Relaxed structures from a DFT study of the aqueous cleavage of the Si-N bond of Si(OH)2-NH in the ring Si(OH)2NH(SiH2NH) (a cluster model of silicon nitride) by HF2⁻; 3 further explicit waters

They can include metastable forms and fragments. Learned potentials proposed many of the starting structures.

The reactants' complex (2 F, 13 H, 2 N, 5 O and 2 Si atoms, charge -1, singlet), relaxed in B3LYP-D4 in a continuum of water:
24
pbc="F F F"
O -1.185 0.983 -0.32
Si 0.404 1.222 -0.432
O 1.092 0.739 -1.794
N 0.952 2.73 0.169
Si 1.701 2.167 1.61
N 1.219 0.481 1.068
F -2.003 -1.329 0.184
F 0.291 -1.25 -2.96
O -0.739 -0.997 2.478
O 0.306 -2.57 -0.607
O -2.346 -1.508 -2.539
H -1.556 0.049 -0.154
H 0.739 -0.094 -2.315
H 0.841 3.672 -0.196
H 3.168 2.28 1.698
H 1.046 2.493 2.89
H 0.55 -0.041 1.691
H -1.28 -0.447 3.065
H -1.307 -1.165 1.682
H -1.391 -1.401 -2.77
H -0.533 -2.198 -0.258
H 0.371 -2.165 -1.503
H 1.998 -0.161 0.873
H -2.338 -1.49 -1.558

The products' complex (2 F, 13 H, 2 N, 5 O and 2 Si atoms, charge -1, singlet), relaxed in B3LYP-D4 in a continuum of water:
24
pbc="F F F"
O 2.138 -0.879 0.782
Si 0.738 -1.689 0.981
O 0.1 -2.291 -0.386
N -0.364 -0.729 1.86
Si -0.172 0.834 2.579
N -0.101 2.083 1.368
F 1.141 -3.004 1.829
F -0.316 -0.38 -2.031
O -2.477 0.591 -0.848
O -0.13 -0.876 -4.602
O 1.479 1.17 -0.809
H 2.066 -0.095 0.166
H -0.109 -1.6 -1.087
H -1.308 -1.112 1.938
H 1.106 0.941 3.32
H -1.32 0.983 3.509
H 0.292 2.974 1.678
H -2.493 0.145 0.012
H 0.936 1.583 -0.087
H -1.669 0.233 -1.293
H -0.179 -0.692 -3.628
H 0.791 -1.133 -4.758
H -0.969 2.271 0.862
H 0.82 0.673 -1.355

An intermediate (2 F, 13 H, 2 N, 5 O and 2 Si atoms, charge -1, singlet), relaxed in B3LYP-D4 in a continuum of water:
24
pbc="F F F"
O 0.575 0.912 2.225
Si -0.025 -0.572 1.737
O -1.505 -0.541 1.027
N 1.078 -1.877 1.452
Si 1.845 -1.563 -0.044
N 0.932 -0.068 -0.232
F -0.56 -1.065 3.24
F -1.622 -0.019 -1.498
O -1.13 -2.152 -2.931
O 0.306 3.217 0.619
O -1.318 2.553 -1.562
H 0.405 1.122 3.156
H -1.575 -0.335 0.054
H 1.191 -2.658 2.093
H 1.556 -2.529 -1.131
H 3.304 -1.316 0.017
H 1.451 0.812 -0.226
H 0.219 -0.02 -0.972
H -1.303 -1.339 -2.384
H -0.251 -2.452 -2.657
H 0.377 2.414 1.176
H -0.278 2.958 -0.13
H -2.197 2.95 -1.467
H -1.476 1.568 -1.561
